Relaxed structures from a DFT study of RuCp adsorbed on Al-terminated RuAl(100)

They can include metastable forms and reference structures, such as a clean host or a free molecule. Learned potentials proposed many of the starting structures, and made any amorphous part.

A slab (Al48C5H5Ru37), relaxed in rev-vdW-DF2 with the first 48 atoms held:
95
Lattice="10.7907 0 0 -4.1503 9.9606 0 0 0 27.5" pbc="T T F"
Al 0 0 6
Al 4.15 0.83 6
Al 8.3 1.66 6
Al 1.66 2.49 6
Al 5.81 3.32 6
Al -0.83 4.15 6
Al 3.32 4.98 6
Al 7.471 5.81 6
Al 0.83 6.64 6
Al 4.98 7.471 6
Al -1.66 8.3 6
Al 2.49 9.131 6
Ru 2.075 0.415 7.496
Ru 6.225 1.245 7.496
Ru -0.415 2.075 7.496
Ru 3.735 2.905 7.496
Ru 7.886 3.735 7.496
Ru 1.245 4.565 7.496
Ru 5.395 5.395 7.496
Ru -1.245 6.225 7.496
Ru 2.905 7.056 7.496
Ru 7.055 7.886 7.496
Ru 0.415 8.716 7.496
Ru 4.565 9.546 7.496
Al 0 0 8.993
Al 4.15 0.83 8.993
Al 8.3 1.66 8.993
Al 1.66 2.49 8.993
Al 5.81 3.32 8.993
Al -0.83 4.15 8.993
Al 3.32 4.98 8.993
Al 7.471 5.81 8.993
Al 0.83 6.64 8.993
Al 4.98 7.471 8.993
Al -1.66 8.3 8.993
Al 2.49 9.131 8.993
Ru 2.075 0.415 10.489
Ru 6.225 1.245 10.489
Ru -0.415 2.075 10.489
Ru 3.735 2.905 10.489
Ru 7.886 3.735 10.489
Ru 1.245 4.565 10.489
Ru 5.395 5.395 10.489
Ru -1.245 6.225 10.489
Ru 2.905 7.056 10.489
Ru 7.055 7.886 10.489
Ru 0.415 8.716 10.489
Ru 4.565 9.546 10.489
Al 4.152 0.846 11.977
Al 8.296 1.663 11.972
Al 1.665 2.488 11.971
Al 5.81 3.304 11.977
Al -0.834 4.153 11.972
Al 3.324 4.974 11.976
Al 7.486 5.818 11.977
Al 0.823 6.642 11.976
Al 4.988 7.469 11.976
Al -1.675 8.293 11.977
Al 2.485 9.137 11.976
Al -4.146 9.957 11.972
Ru 2.906 7.055 13.426
Ru 2.073 0.417 13.533
Ru -0.416 2.074 13.54
Ru 7.888 3.734 13.535
Ru 1.248 4.57 13.492
Ru 5.399 5.392 13.494
Ru 0.411 8.718 13.495
Ru 4.561 9.539 13.492
Ru 6.23 1.214 13.567
Ru 3.732 2.936 13.566
Ru -1.215 6.234 13.566
Ru 7.025 7.877 13.567
Al 4.148 0.829 14.795
Al 8.299 1.642 14.796
Al 1.66 2.509 14.794
Al 5.813 3.321 14.796
Al -0.812 4.158 14.795
Al 7.472 5.808 14.795
Al -1.66 8.303 14.796
Al 6.625 9.953 14.795
Al 3.31 5.039 14.922
Al 0.891 6.655 14.921
Al 4.924 7.456 14.93
Al 2.498 9.07 14.927
Ru 2.911 7.055 16.363
C 2.767 5.796 18.235
C 1.669 6.716 18.235
H 2.689 4.712 18.26
H 4.988 6.146 18.314
H 0.615 6.449 18.259
C 3.982 6.555 18.264
C 3.633 7.948 18.277
C 2.202 8.044 18.26
H 4.328 8.781 18.34
H 1.621 8.962 18.305

A slab (Al48C5H5Ru37), relaxed in rev-vdW-DF2 with the first 48 atoms held:
95
Lattice="10.7907 0 0 -4.1503 9.9606 0 0 0 27.5" pbc="T T F"
Al 0 0 6
Al 4.15 0.83 6
Al 8.3 1.66 6
Al 1.66 2.49 6
Al 5.81 3.32 6
Al -0.83 4.15 6
Al 3.32 4.98 6
Al 7.471 5.81 6
Al 0.83 6.64 6
Al 4.98 7.471 6
Al -1.66 8.3 6
Al 2.49 9.131 6
Ru 2.075 0.415 7.496
Ru 6.225 1.245 7.496
Ru -0.415 2.075 7.496
Ru 3.735 2.905 7.496
Ru 7.886 3.735 7.496
Ru 1.245 4.565 7.496
Ru 5.395 5.395 7.496
Ru -1.245 6.225 7.496
Ru 2.905 7.056 7.496
Ru 7.055 7.886 7.496
Ru 0.415 8.716 7.496
Ru 4.565 9.546 7.496
Al 0 0 8.993
Al 4.15 0.83 8.993
Al 8.3 1.66 8.993
Al 1.66 2.49 8.993
Al 5.81 3.32 8.993
Al -0.83 4.15 8.993
Al 3.32 4.98 8.993
Al 7.471 5.81 8.993
Al 0.83 6.64 8.993
Al 4.98 7.471 8.993
Al -1.66 8.3 8.993
Al 2.49 9.131 8.993
Ru 2.075 0.415 10.489
Ru 6.225 1.245 10.489
Ru -0.415 2.075 10.489
Ru 3.735 2.905 10.489
Ru 7.886 3.735 10.489
Ru 1.245 4.565 10.489
Ru 5.395 5.395 10.489
Ru -1.245 6.225 10.489
Ru 2.905 7.056 10.489
Ru 7.055 7.886 10.489
Ru 0.415 8.716 10.489
Ru 4.565 9.546 10.489
Al 4.15 0.826 11.969
Al 8.3 1.658 11.967
Al 1.66 2.5 11.973
Al 5.808 3.318 11.968
Al -0.826 4.155 11.971
Al 3.32 4.98 11.973
Al 7.478 5.814 11.971
Al 0.83 6.634 11.986
Al 4.974 7.469 11.973
Al -1.662 8.3 11.97
Al 2.493 9.13 11.973
Al 6.637 9.959 11.969
Ru 2.069 0.422 13.531
Ru 6.228 1.239 13.528
Ru -0.417 2.076 13.523
Ru 3.738 2.898 13.53
Ru 7.885 3.735 13.52
Ru 1.242 4.587 13.546
Ru 5.405 5.392 13.531
Ru -1.228 6.231 13.539
Ru 2.886 7.058 13.528
Ru 7.051 7.886 13.529
Ru 0.424 8.697 13.508
Ru 4.557 9.546 13.536
Al 10.784 -0.001 14.797
Al 4.156 0.797 14.78
Al 8.298 1.663 14.793
Al 1.656 2.51 14.792
Al 5.813 3.311 14.795
Al -0.831 4.154 14.79
Al 3.321 4.986 14.784
Al 7.492 5.816 14.791
Al 4.959 7.465 14.784
Al -1.647 8.307 14.782
Al 2.471 9.121 14.841
Al 0.827 6.659 15.02
C 0.911 6.897 17.107
C 2.12 8.965 17.469
H 2.941 9.685 17.489
H 4.401 0.307 17.564
H 0.707 5.908 17.552
H 3.166 6.974 17.556
C 2.207 7.502 17.571
C 0.022 7.986 17.643
C 0.701 9.27 17.577
H -1.066 7.893 17.738
Ru 1.31 8.292 19.266
